Relaxed point defects in TeSe3O (P1)

Each is one defect in a periodic cell, named by the atoms that it adds and removes. Nearby atoms may have rearranged, and its site needn't be the most stable one. Unless it was free, the lattice is the bulk crystal's, which may come from another functional.

Ru in place of one Te atom (O10RuSe30Te9, charge +1, atomic moments summing to 0.9 μB), loosely relaxed in r2SCAN+rVV10:
50
Lattice="9.1605 -6.2425 -0.076 5.6038 2.0415 -9.6879 6.6938 4.06 9.563" pbc="T T T"
Se 12.492 -2.659 -9.527
Se 8.902 1.372 -7.517
Se 14.502 -1.484 -6.548
Se 10.241 -1.412 -6.418
Se 14.981 -3.768 -6.062
Se 11.054 -3.624 -6.133
Se 13.015 -0.996 -4.72
Se 8.835 -0.873 -4.592
Se 14.412 -0.208 -3.013
Se 6.059 -0.068 -2.866
Se 10.268 -0.007 -2.931
Te 14.703 -2.729 -1.58
Te 6.278 -2.531 -1.587
Te 10.375 -2.537 -1.534
O 16.537 -2.355 -1.465
Te 9.898 3.588 -1.537
Te 14.121 3.558 -1.405
O 8.094 -2.179 -1.312
O 11.664 4.152 -1.179
O 12.253 -2.275 -1.127
Te 17.156 -0.221 -0.444
Te 12.819 -0.277 -0.317
Te 4.282 -0.201 -0.231
O 18.515 -1.579 -0.093
O 14.427 -1.41 -0.127
Te 8.661 0.034 -0.102
O 13.869 4.935 -0.123
O 5.829 -1.456 -0.002
O 10.12 -1.303 -0.003
Se 10.316 -4.384 0.419
Se 14.408 1.747 0.434
Se 5.831 1.774 0.55
Se 10.258 1.855 0.567
Se 11.605 5.317 1.838
Se 16.297 -0.713 2.037
Se 11.976 -0.791 2.193
Se 7.833 -0.637 2.381
Se 13.102 -3.59 3.206
Se 12.678 2.601 3.276
Se 4.672 0.437 3.681
Se 13.355 0.358 3.658
Se 8.187 2.815 3.654
Se 9.066 0.617 3.888
Se 11.599 -3.113 4.963
Se 11.263 3.241 5.04
Se 6.516 3.275 5.289
Se 13.03 -2.272 6.653
Se 16.777 -1.769 6.985
O 10.388 1.857 8.325
Ru 15.75 -2.164 9.221

Ru in place of one Te atom (O10RuSe30Te9, charge +4), loosely relaxed in r2SCAN+rVV10:
50
Lattice="9.1605 -6.2425 -0.076 5.6038 2.0415 -9.6879 6.6938 4.06 9.563" pbc="T T T"
O 7.46 0.713 -9.538
Se 12.06 -3.42 -7.482
Se 9.111 1.599 -6.956
Se 9.676 -0.705 -6.75
Se 15.076 -3.732 -5.931
Se 8.397 -0.833 -4.795
Se 12.062 -0.743 -4.555
Se 13.927 -0.288 -3.27
Se 10.223 -0.211 -3.113
Se 5.991 -0.107 -2.744
Te 14.242 -2.497 -1.779
O 16.167 -2.062 -1.814
Te 10.206 -2.657 -1.454
O 12.071 -2.619 -1.492
Te 10.076 3.276 -1.363
Te 5.941 -2.299 -1.317
O 11.75 4.033 -1.044
Te 17.059 -0.512 -0.94
O 7.831 -1.936 -0.782
Se 19.444 0.957 -0.323
O 14.174 -1.362 -0.224
Ru 12.366 5.903 -0.195
Te 12.697 0.031 -0.092
O 9.035 4.322 -0.097
O 10.15 -1.306 -0.033
Te 8.542 -0.124 0.038
Te 4.243 0.253 0.126
O 5.483 -1.342 0.309
Se 10.526 -4.587 0.549
Se 14.33 1.739 0.588
Se 10.354 1.758 0.747
Se 5.859 1.986 0.678
Se 16.692 -0.252 2.009
Se 11.591 5.24 1.952
Se 11.98 -0.841 2.332
Se 7.846 -0.696 2.52
Se 9.448 -3.757 2.602
Se 13.193 -3.473 3.27
Se 12.748 2.517 3.363
Se 8.27 2.933 3.59
Se 13.445 0.263 3.722
Se 9.082 0.699 3.894
Se 5.064 0.727 4.044
Se 11.541 -3.093 4.916
Se 11.26 3.27 5.085
Se 6.723 3.451 5.268
Se 13.063 -2.422 6.664
Se 8.006 4.163 7.17
O 10.529 1.604 8.001
Te 8.648 1.61 8.191

Ru in place of one Te atom (O10RuSe30Te9, charge +3, atomic moments summing to 0.9 μB), loosely relaxed in r2SCAN+rVV10:
50
Lattice="9.1605 -6.2425 -0.076 5.6038 2.0415 -9.6879 6.6938 4.06 9.563" pbc="T T T"
Se 12.553 -2.72 -9.561
Se 8.976 1.368 -7.529
Se 14.215 -1.473 -6.626
Se 10.297 -1.343 -6.532
Se 13.894 -3.794 -6.087
Se 10.891 -3.592 -5.999
Se 8.881 -0.888 -4.669
Se 12.835 -0.808 -4.7
Se 14.352 -0.235 -3.005
Se 10.302 -0.074 -2.995
Se 6.201 -0.142 -2.934
Te 14.712 -2.719 -1.58
Te 6.32 -2.54 -1.616
O 16.531 -2.31 -1.576
Te 10.306 -2.474 -1.497
Te 9.935 3.584 -1.507
O 8.156 -2.243 -1.439
Te 14.246 3.513 -1.358
O 11.687 4.198 -1.191
O 12.211 -2.227 -1.041
Te 17.191 -0.194 -0.536
Te 12.794 -0.329 -0.322
Te 4.415 -0.188 -0.218
O 18.473 -1.599 -0.088
O 14.438 -1.409 -0.123
O 5.968 -1.428 -0.021
O 10.085 -1.227 0.003
Te 8.606 0.137 0.025
Se 10.221 -4.334 0.491
Se 14.467 1.734 0.472
Se 5.947 1.792 0.6
Se 10.262 1.9 0.633
Se 11.862 5.178 1.764
Se 16.394 -0.779 2.049
Se 11.944 -0.816 2.188
Se 7.908 -0.65 2.536
Se 13.053 -3.57 3.242
Se 12.852 2.51 3.243
Se 13.416 0.248 3.618
Se 4.693 0.467 3.7
Se 8.209 2.827 3.717
Se 9.146 0.653 3.981
Se 11.515 -3.175 4.979
Se 11.402 3.186 4.982
Se 6.574 3.181 5.389
Se 12.948 -2.261 6.649
Se 16.725 -1.655 6.948
O 10.506 1.856 8.383
Ru 15.798 -2.121 9.168
O 8.342 2.945 9.488

Ru in place of one Te atom (O10RuSe30Te9, charge -3, atomic moments summing to 0.7 μB), loosely relaxed in r2SCAN+rVV10:
50
Lattice="9.1605 -6.2425 -0.076 5.6038 2.0415 -9.6879 6.6938 4.06 9.563" pbc="T T T"
Se 12.943 -2.821 -9.585
Se 4.87 1.271 -7.528
Se 8.939 1.388 -7.515
Se 14.405 -1.444 -6.474
Se 10.126 -1.286 -6.277
Se 15.121 -3.637 -5.961
Se 11.026 -3.455 -5.908
Se 12.985 -0.823 -4.649
Se 8.623 -0.709 -4.522
Se 14.556 -0.191 -3.006
Se 10.059 0.145 -2.847
Se 5.877 0.263 -2.838
O 7.458 3.43 -1.791
Te 14.778 -2.844 -1.728
Te 6.164 -2.682 -1.553
Te 9.814 3.586 -1.515
Te 14.099 3.579 -1.518
Te 10.468 -2.766 -1.338
O 8.016 -2.215 -1.178
O 12.308 -2.329 -1.145
O 11.589 4.111 -1.076
Te 8.573 -0.165 -0.373
Te 13.036 -0.282 -0.343
Te 4.244 -0.165 -0.324
O 14.601 -1.481 -0.207
Te 17.31 -0.004 -0.22
Ru 12.266 5.955 -0.248
O 5.723 -1.468 -0.045
O 10.112 -1.353 -0.011
O 9.136 4.541 0.045
O 13.955 4.74 -0.035
Se 10.188 1.727 0.387
Se 14.456 1.738 0.444
Se 10.599 -4.533 0.489
Se 5.764 1.776 0.486
Se 7.697 -0.68 2.186
Se 12.079 -0.697 2.172
Se 16.407 -0.638 2.202
Se 13.136 -3.495 3.208
Se 12.531 2.833 3.225
Se 8.175 2.747 3.55
Se 4.689 0.507 3.671
Se 8.969 0.505 3.726
Se 13.318 0.5 3.709
Se 11.636 -2.965 4.962
Se 11.162 3.415 5.048
Se 6.561 3.33 5.215
Se 13.014 -2.134 6.713
Se 7.818 4.179 7.106
O 10.366 1.831 8.079

Ru in place of one Te atom (O10RuSe30Te9, charge -4), loosely relaxed in r2SCAN+rVV10:
50
Lattice="9.1605 -6.2425 -0.076 5.6038 2.0415 -9.6879 6.6938 4.06 9.563" pbc="T T T"
Se 5.034 1.35 -7.56
Se 8.985 1.448 -7.385
Se 14.243 -1.373 -6.535
Se 10.075 -1.296 -6.198
Se 15.142 -3.5 -5.949
Se 10.9 -3.46 -5.677
Se 12.927 -0.796 -4.629
Se 8.482 -0.647 -4.536
Se 14.562 -0.131 -3.064
Se 9.905 0.133 -2.814
Se 5.775 0.418 -2.828
Te 14.808 -2.73 -1.76
O 7.481 3.506 -1.749
Te 5.743 -2.73 -1.575
Te 14.131 3.378 -1.571
Te 10.428 -2.784 -1.305
O 12.233 -2.27 -1.259
Te 9.921 3.603 -1.337
O 7.726 -2.088 -1.107
O 11.745 4.069 -0.97
Se 7.731 -4.969 -0.504
Te 8.34 -0.314 -0.484
Te 13.02 -0.216 -0.31
O 14.578 -1.419 -0.216
Te 4.122 0.062 -0.202
O 5.285 -1.552 -0.051
Te 17.653 0.26 -0.12
O 14.333 4.615 -0.138
O 9.958 -1.399 -0.003
O 18.4 -1.62 0.074
Se 10.157 1.673 0.357
Se 10.761 -4.531 0.55
Se 14.409 1.733 0.544
Se 5.791 1.853 0.496
Se 7.502 -0.723 2.148
Se 12.028 -0.678 2.18
Se 16.493 -0.644 2.276
Se 13.19 -3.412 3.243
Se 12.491 2.878 3.236
Se 8.111 2.714 3.518
Se 8.814 0.44 3.685
Se 13.26 0.527 3.711
Se 4.74 0.605 3.751
Se 11.607 -2.903 4.906
Se 11.113 3.516 5.037
Se 6.587 3.344 5.265
Se 12.902 -1.977 6.732
Se 8.031 4.031 7.07
O 10.332 1.28 7.581
Ru 6.975 3.837 9.462

Mn in place of one Se atom (MnO10Se29Te10, charge +1, atomic moments summing to 3.8 μB), loosely relaxed in r2SCAN+rVV10:
50
Lattice="9.1605 -6.2425 -0.076 5.6038 2.0415 -9.6879 6.6938 4.06 9.563" pbc="T T T"
Se 11.983 -2.212 -9.005
Se 4.868 1.267 -7.358
Se 9.068 1.341 -7.384
Se 14.493 -1.539 -6.422
Se 10.228 -1.494 -6.199
Se 6.128 2.518 -5.876
Se 11.06 -3.68 -5.805
Se 13.117 -0.898 -4.608
Se 8.623 -0.959 -4.546
Se 14.709 -0.121 -3.068
Se 5.857 -0.174 -2.982
Se 9.957 -0.035 -2.805
Te 14.771 -2.467 -1.645
Te 9.837 3.862 -1.609
Te 6.029 -2.482 -1.516
Te 10.392 -2.486 -1.425
O 16.597 -2.31 -1.314
O 12.217 -2.109 -1.297
O 11.687 4.043 -1.23
O 7.905 -2.129 -1.114
Te 12.867 0.011 -0.39
Te 8.308 -0.099 -0.292
O 14.357 -1.292 -0.121
O 18.696 -1.301 -0.094
Te 17.145 -0.013 -0.075
Te 4.231 0.082 -0.111
O 13.923 4.819 -0.138
O 5.732 -1.252 -0.018
O 9.992 -1.245 0.113
Se 9.94 1.797 0.528
Se 14.436 1.821 0.515
Se 5.814 1.903 0.545
Se 10.813 -4.362 0.554
Mn 11.061 -0.214 1.662
Se 7.53 -0.898 2.144
Se 16.419 -0.875 2.337
Se 12.616 2.361 3.149
Se 8.457 2.479 3.15
Se 13.173 -3.441 3.24
Se 12.747 0.02 3.395
Se 9.143 0.13 3.482
Se 4.783 0.608 3.678
Se 11.107 3.09 4.883
Se 11.673 -2.999 4.996
Se 7.058 3.022 4.98
Se 13.149 -2.153 6.644
Se 8.422 3.919 6.655
Te 8.615 1.497 8.07
O 10.468 1.709 8.209
Te 6.76 4.002 9.445

Mn in place of one Se atom (MnO10Se29Te10, charge -1, atomic moments summing to 3.8 μB), loosely relaxed in r2SCAN+rVV10:
50
Lattice="9.1605 -6.2425 -0.076 5.6038 2.0415 -9.6879 6.6938 4.06 9.563" pbc="T T T"
Se 12.069 -2.369 -9.231
Se 9.336 1.337 -7.038
Se 14.393 -1.618 -6.478
Se 10.326 -1.518 -6.443
Se 6.155 2.438 -6.054
Se 11.029 -3.78 -6.025
Se 8.881 -0.941 -4.652
Se 13.017 -1.013 -4.643
Se 14.467 -0.217 -2.974
Se 5.84 -0.059 -2.976
Se 10.293 -0.144 -2.964
Te 9.81 3.625 -1.8
Te 10.416 -2.64 -1.656
O 11.644 3.867 -1.675
O 12.258 -2.588 -1.563
Te 14.59 -2.511 -1.486
Te 6.026 -2.416 -1.548
O 16.458 -2.212 -1.169
O 7.91 -2.096 -1.249
O 18.724 -1.389 -0.355
Te 17.138 -0.184 -0.369
Te 8.576 -0.174 -0.323
O 13.798 4.797 -0.244
O 10.122 -1.397 -0.139
O 14.182 -1.388 0.04
O 5.783 -1.264 0.02
Te 12.675 0.026 0.072
Te 4.267 0.075 0.118
Se 10.188 1.769 0.43
Se 14.365 1.866 0.439
Se 10.617 -4.411 0.518
Se 5.793 1.906 0.728
Se 16.38 -0.932 2.098
Se 7.768 -0.819 2.115
Se 11.506 5.25 2.106
Se 12.616 -2.513 2.8
Mn 11.891 -0.183 2.758
Se 8.578 2.535 3.081
Se 12.605 2.315 3.35
Se 9.295 0.23 3.546
Se 4.965 0.607 4.037
Se 13.435 0.462 4.529
Se 11.343 -2.717 4.762
Se 7.075 2.959 4.844
Se 11.021 3.271 4.959
Se 13.014 -2.3 6.427
Se 8.359 3.968 6.539
Te 8.584 1.527 7.967
O 10.421 1.757 8.23
Te 6.662 4.029 9.353

Mn in place of one Se atom (MnO10Se29Te10, charge -3, atomic moments summing to 3.7 μB), loosely relaxed in r2SCAN+rVV10:
50
Lattice="9.1605 -6.2425 -0.076 5.6038 2.0415 -9.6879 6.6938 4.06 9.563" pbc="T T T"
Se 12.189 -2.517 -9.162
Se 10.454 -1.568 -6.581
Se 11.279 -3.771 -6.197
Se 10.077 2.635 -5.065
Se 13.448 -0.675 -5.009
Se 8.89 -1.173 -4.881
Mn 15.435 -2.182 -4.784
Se 7.583 2.064 -4.728
Se 14.041 -4.038 -4.427
Se 5.952 -0.496 -3.143
Se 10.195 -0.343 -3.109
Se 14.735 0.072 -3.15
Te 9.843 3.471 -1.868
Te 6.017 -2.644 -1.664
O 11.68 3.605 -1.698
Te 10.401 -2.747 -1.616
Te 14.68 -2.671 -1.597
O 7.894 -2.351 -1.37
O 12.22 -2.379 -1.375
O 16.533 -2.351 -1.299
Te 8.413 -0.251 -0.461
Te 17.269 -0.282 -0.405
Te 12.823 -0.082 -0.425
O 9.617 4.704 -0.292
O 13.754 4.735 -0.256
O 5.739 -1.43 -0.162
O 9.979 -1.444 -0.194
O 14.354 -1.302 -0.185
Te 4.089 -0.213 -0.061
Te 12.117 6.003 -0.014
Se 10.018 1.635 0.244
Se 14.321 1.78 0.259
Se 5.753 1.726 0.372
Se 10.64 -4.46 0.522
Se 11.976 -0.852 1.966
Se 16.466 -0.922 2.042
Se 7.339 -0.64 1.958
Se 9.35 -3.269 2.682
Se 8.376 2.599 3.018
Se 12.499 2.591 2.961
Se 13.279 -3.768 3.2
Se 13.394 0.437 3.284
Se 8.811 0.3 3.473
Se 11.812 -2.563 4.716
Se 11.055 2.917 4.8
Se 7.036 3.308 4.872
Se 13.272 -2.231 6.547
Se 8.574 4.008 6.517
Te 8.486 1.623 7.87
O 10.345 1.728 8.243

Mn in place of one Se atom (MnO10Se29Te10, charge -2, atomic moments summing to 4.5 μB), loosely relaxed in r2SCAN+rVV10:
50
Lattice="9.1605 -6.2425 -0.076 5.6038 2.0415 -9.6879 6.6938 4.06 9.563" pbc="T T T"
Se 12.128 -2.241 -9.059
Se 5.319 1.233 -7.363
Mn 16.131 -3.267 -6.563
Se 10.276 -1.489 -6.415
Se 11.16 -3.654 -6.036
Se 13.325 -0.97 -4.762
Se 9.822 2.606 -4.765
Se 8.703 -1.131 -4.727
Se 7.6 2.143 -4.148
Se 5.86 -0.306 -3.122
Se 10.122 -0.274 -3.032
Se 14.548 0.024 -2.998
Te 14.887 -2.547 -1.729
Te 10.38 -2.569 -1.572
Te 5.99 -2.489 -1.583
Te 9.785 3.687 -1.56
O 12.218 -2.234 -1.363
O 7.878 -2.143 -1.284
O 16.672 -2.199 -1.235
O 11.679 3.939 -1.215
Te 12.844 -0.165 -0.397
Te 8.373 -0.145 -0.379
O 13.977 4.693 -0.304
O 14.403 -1.349 -0.222
Te 17.273 0.021 -0.235
Te 12.335 5.803 -0.225
O 5.598 -1.33 -0.105
O 9.97 -1.349 -0.097
O 18.774 -1.287 -0.147
Te 4.039 0.131 0.027
Se 10.014 1.734 0.396
Se 14.376 1.745 0.363
Se 5.783 1.933 0.353
Se 10.852 -4.48 0.523
Se 11.99 -0.952 2.002
Se 7.296 -0.662 1.995
Se 16.495 -0.858 2.153
Se 12.678 2.455 3.015
Se 9.244 -3.193 3.135
Se 8.328 2.554 3.09
Se 12.939 -3.767 3.435
Se 13.376 0.231 3.445
Se 8.79 0.262 3.506
Se 11.135 3.014 4.746
Se 6.901 3.196 4.878
Se 11.614 -2.565 5.038
Se 13.277 -2.103 6.643
Se 8.39 3.878 6.563
O 10.405 1.377 7.838
Te 8.556 1.388 7.864

Mn in place of one Se atom (MnO10Se29Te10, atomic moments summing to 4.5 μB), loosely relaxed in r2SCAN+rVV10:
50
Lattice="9.1605 -6.2425 -0.076 5.6038 2.0415 -9.6879 6.6938 4.06 9.563" pbc="T T T"
Se 11.993 -2.264 -9.016
Se 5.028 1.345 -7.313
Se 8.989 1.352 -7.324
Mn 16.087 -3.309 -7.036
Se 10.15 -1.453 -6.32
Se 10.983 -3.615 -5.877
Se 13.401 -1.065 -4.801
Se 8.638 -0.883 -4.595
Se 10.139 -0.072 -2.969
Se 14.539 -0.107 -2.976
Se 5.784 -0.126 -2.864
Te 14.722 -2.542 -1.668
Te 10.37 -2.43 -1.632
Te 14.129 3.485 -1.6
Te 6.105 -2.589 -1.493
Te 9.727 3.671 -1.491
O 16.563 -2.36 -1.364
O 7.943 -2.284 -1.303
O 12.219 -2.153 -1.349
O 11.606 3.911 -1.089
Te 12.832 -0.13 -0.243
Te 4.232 -0.039 -0.23
Te 8.487 -0.046 -0.15
Te 12.179 5.823 -0.177
O 14.372 -1.375 -0.118
Te 17.138 -0.054 -0.139
O 13.826 4.719 -0.098
O 18.598 -1.4 -0.029
O 5.741 -1.349 -0.001
O 10.028 -1.328 -0.048
Se 10.856 -4.494 0.266
Se 14.396 1.737 0.529
Se 5.732 1.856 0.482
Se 10.005 1.814 0.585
Se 11.888 -0.799 2.17
Se 7.44 -0.686 2.155
Se 16.329 -0.821 2.285
Se 9.429 -3.203 3.204
Se 12.531 2.581 3.233
Se 13.087 -3.549 3.286
Se 8.26 2.591 3.299
Se 8.831 0.322 3.71
Se 13.225 0.329 3.695
Se 4.731 0.511 3.872
Se 6.758 3.193 5.05
Se 11.033 3.191 4.968
Se 11.652 -2.968 5.103
Se 13.207 -2.211 6.786
Se 8.208 3.901 6.756
O 10.36 1.706 8.245

Mn in place of one Se atom (MnO10Se29Te10, charge +2, atomic moments summing to 4.5 μB), loosely relaxed in r2SCAN+rVV10:
50
Lattice="9.1605 -6.2425 -0.076 5.6038 2.0415 -9.6879 6.6938 4.06 9.563" pbc="T T T"
Se 11.863 -2.332 -9.071
Se 9.221 1.293 -7.337
Se 5.344 2.001 -6.903
Se 14.317 -1.831 -6.767
Se 10.171 -1.57 -6.343
Se 10.873 -3.8 -5.978
Se 13.022 -1.182 -4.827
Se 8.652 -0.908 -4.644
Se 14.502 -0.405 -3.181
Se 10.111 -0.019 -3.023
Se 5.938 -0.106 -2.806
Te 14.704 -2.716 -1.665
Te 10.297 -2.34 -1.693
Te 6.181 -2.604 -1.504
O 16.542 -2.453 -1.506
Te 9.693 3.669 -1.511
Te 14.155 3.439 -1.374
O 8.022 -2.409 -1.296
O 12.183 -2.081 -1.338
O 11.562 4.01 -1.154
Te 12.789 -0.237 -0.373
Te 12.221 5.92 -0.336
O 14.365 -1.419 -0.204
Te 4.398 -0.079 -0.2
Te 17 -0.09 -0.233
O 18.529 -1.357 -0.11
O 10.056 -1.284 -0.068
O 5.871 -1.392 0.023
Te 8.513 0.018 0.014
Se 10.877 -4.481 0.11
O 13.71 4.694 0.081
Se 14.432 1.681 0.517
Se 5.884 1.822 0.61
Se 10.017 1.905 0.623
Se 11.907 -0.739 2.108
Se 16.172 -0.913 2.154
Se 7.866 -0.866 2.447
Mn 11.087 -5.067 2.55
Se 13.119 -3.516 3.177
Se 12.383 2.743 3.302
Se 13.208 0.528 3.538
Se 8.228 2.598 3.566
Se 4.907 0.563 3.81
Se 9.115 0.424 3.912
Se 11.586 -2.989 4.963
Se 6.608 3.171 5.187
Se 11.042 3.238 5.151
Se 13 -2.205 6.655
Se 7.908 4.164 6.931
O 10.356 1.842 8.382

V in place of one Te atom (O10Se30Te9V, charge -1), loosely relaxed in r2SCAN+rVV10:
50
Lattice="9.1605 -6.2425 -0.076 5.6038 2.0415 -9.6879 6.6938 4.06 9.563" pbc="T T T"
Se 12.002 -2.261 -9.072
Se 4.705 1.352 -7.439
Se 9.078 1.393 -7.376
Se 14.449 -1.511 -6.358
Se 10.253 -1.397 -6.304
Se 10.924 -3.631 -5.871
Se 6.015 2.511 -5.928
Se 12.944 -0.876 -4.614
Se 8.87 -0.776 -4.481
O 14.531 -3.507 -2.923
Se 14.433 -0.278 -2.866
Se 5.899 -0.089 -2.864
Se 10.408 -0.045 -2.846
V 14.516 -2.541 -1.639
Te 10.636 -2.54 -1.508
Te 6.164 -2.428 -1.534
Te 9.674 3.686 -1.441
O 12.496 -2.397 -1.247
O 8.012 -2.196 -1.206
O 16.117 -2.184 -1.229
O 11.521 3.971 -1.234
Te 8.686 -0.084 -0.183
Te 17.039 0.052 -0.166
Te 13.236 -0.128 -0.054
Te 4.248 0.08 -0.134
O 13.778 4.795 -0.132
O 18.466 -1.371 -0.02
O 5.76 -1.25 -0.009
O 10.231 -1.347 0.002
Se 5.639 2.032 0.443
Se 10.705 -4.402 0.488
Se 9.987 1.918 0.649
Se 14.615 1.913 0.554
Se 7.726 -0.713 2.22
Se 16.189 -0.718 2.25
Se 12.064 -0.607 2.335
Se 13.044 -3.423 3.251
Se 8.178 2.74 3.254
Se 12.692 2.735 3.285
Se 8.963 0.546 3.726
Se 4.771 0.631 3.74
Se 13.356 0.538 3.889
Se 6.698 3.31 5.039
Se 11.149 3.276 4.993
Se 11.566 -2.941 5.063
Se 8.223 3.962 6.709
Se 13.024 -2.185 6.761
Te 8.545 1.482 8.08
O 10.376 1.762 8.089
Te 6.65 4.007 9.35

V in place of one Te atom (O10Se30Te9V, charge +1), loosely relaxed in r2SCAN+rVV10:
50
Lattice="9.1605 -6.2425 -0.076 5.6038 2.0415 -9.6879 6.6938 4.06 9.563" pbc="T T T"
Se 11.999 -2.368 -9.127
Se 4.805 1.315 -7.349
Se 9.016 1.323 -7.304
Se 14.514 -1.505 -6.397
Se 10.125 -1.438 -6.417
Se 10.946 -3.615 -5.931
Se 6.026 2.536 -5.797
Se 12.902 -0.887 -4.756
Se 8.71 -0.912 -4.584
Se 10.292 -0.274 -2.957
Se 14.152 -0.089 -2.937
Se 5.889 -0.039 -2.833
O 15.416 -2.95 -2.418
O 12.41 -2.685 -1.69
Te 9.87 3.737 -1.678
Te 10.512 -2.714 -1.626
V 14.219 -2.203 -1.619
Te 6.083 -2.385 -1.501
O 11.639 4.058 -1.191
O 7.992 -2.131 -1.087
O 14.775 -1.323 -0.29
Te 8.653 -0.273 -0.268
O 18.176 -1.705 -0.21
Te 17 -0.028 -0.177
O 10.28 -1.431 -0.125
Te 0.097 0.016 -0.067
O 13.91 4.837 -0.138
Te 4.298 0.112 0.011
O 5.775 -1.296 0.07
Te 12.546 0.287 0.08
Se 10.359 1.73 0.509
Se 5.668 2.017 0.545
Se 10.819 -4.341 0.591
Se 14.358 1.912 0.558
Se 7.792 -0.791 2.198
Se 16.305 -0.807 2.217
Se 12.181 -0.843 2.485
Se 13.309 -3.588 3.238
Se 8.397 2.631 3.245
Se 12.644 2.666 3.328
Se 9.113 0.419 3.671
Se 4.809 0.446 3.825
Se 13.494 0.512 3.85
Se 11.747 -2.963 4.947
Se 6.917 3.246 4.993
Se 11.126 3.232 5.054
Se 13.197 -2.237 6.647
Se 8.373 4.012 6.686
Te 8.602 1.599 8.002
O 10.455 1.648 8.151

V in place of one Te atom (O10Se30Te9V, atomic moments summing to 0.6 μB), loosely relaxed in r2SCAN+rVV10:
50
Lattice="9.1605 -6.2425 -0.076 5.6038 2.0415 -9.6879 6.6938 4.06 9.563" pbc="T T T"
Se 12.089 -2.325 -9.111
Se 4.73 1.32 -7.375
Se 9.036 1.369 -7.398
Se 10.164 -1.405 -6.382
Se 14.451 -1.513 -6.309
Se 10.896 -3.617 -5.936
Se 5.968 2.503 -5.814
Se 12.877 -0.88 -4.632
Se 8.766 -0.825 -4.549
Se 10.302 -0.121 -2.901
O 14.947 -3.233 -2.794
Se 14.215 -0.16 -2.817
Se 5.943 -0.122 -2.844
V 14.322 -2.404 -1.571
Te 10.528 -2.6 -1.543
Te 6.222 -2.525 -1.486
Te 9.797 3.663 -1.544
O 12.438 -2.517 -1.407
O 8.085 -2.247 -1.179
O 11.605 3.912 -1.201
O 15.583 -1.703 -0.631
Te 8.653 -0.125 -0.179
Te 17.011 -0.016 -0.239
O 18.343 -1.508 -0.115
O 10.28 -1.328 -0.056
Te 4.336 0.008 -0.134
O 13.847 4.81 -0.11
O 5.829 -1.327 0.026
Te 12.756 0.222 -0.047
Se 5.659 1.998 0.428
Se 14.5 1.871 0.538
Se 10.721 -4.352 0.576
Se 9.987 1.891 0.6
Se 7.781 -0.752 2.247
Se 16.259 -0.763 2.168
Se 12.117 -0.698 2.36
Se 8.274 2.691 3.237
Se 13.192 -3.522 3.267
Se 12.664 2.706 3.296
Se 9.065 0.501 3.724
Se 4.782 0.512 3.751
Se 13.434 0.529 3.827
Se 11.698 -2.977 5.031
Se 11.156 3.215 5.047
Se 6.838 3.279 5.042
Se 13.158 -2.232 6.725
Se 8.328 3.998 6.718
Te 8.588 1.566 8.04
O 10.433 1.701 8.178
Te 6.727 4.061 9.467

V in place of one Te atom (O10Se30Te9V, charge -2, atomic moments summing to 0.7 μB), loosely relaxed in r2SCAN+rVV10:
50
Lattice="9.1605 -6.2425 -0.076 5.6038 2.0415 -9.6879 6.6938 4.06 9.563" pbc="T T T"
Se 12.084 -2.307 -9.198
Se 4.807 1.391 -7.487
Se 9.049 1.394 -7.303
Se 14.397 -1.409 -6.352
Se 10.26 -1.318 -6.269
Se 15.211 -3.608 -6.038
Se 11.04 -3.535 -5.844
Se 12.947 -0.9 -4.514
Se 8.86 -0.671 -4.48
Se 5.799 -0.051 -2.861
Se 10.309 0.249 -2.858
Se 14.415 -0.42 -2.736
O 7.086 3.064 -2.115
O 13.249 -3.363 -2.018
Te 14.096 3.42 -1.621
Te 11.456 -2.627 -1.451
Te 6.073 -2.472 -1.545
Te 9.681 3.643 -1.474
V 14.865 -2.702 -1.429
O 7.924 -2.15 -1.244
O 11.493 4.148 -1.085
Te 8.639 -0.299 -0.388
O 15.305 -1.606 -0.204
Te 12.594 0.016 -0.185
Te 16.941 0.063 -0.173
O 13.853 4.778 -0.185
O 18.143 -1.522 -0.086
Te 4.217 0.074 -0.077
O 5.619 -1.399 0.014
O 10.14 -1.33 0.069
Se 11.02 -4.342 0.476
Se 14.349 1.799 0.537
Se 9.837 1.956 0.548
Se 5.708 1.914 0.617
Se 7.522 -0.751 2.114
Se 11.757 -0.6 2.274
Se 16.326 -0.643 2.31
Se 8.172 2.703 3.197
Se 12.981 -3.368 3.285
Se 12.63 2.735 3.259
Se 8.784 0.45 3.651
Se 13.206 0.485 3.735
Se 4.691 0.703 3.802
Se 6.717 3.322 5.011
Se 11.082 3.293 4.963
Se 11.512 -2.834 5.087
Se 8.271 3.891 6.678
Se 12.971 -2.075 6.783
O 10.33 1.467 7.957
Te 6.74 4.02 9.273
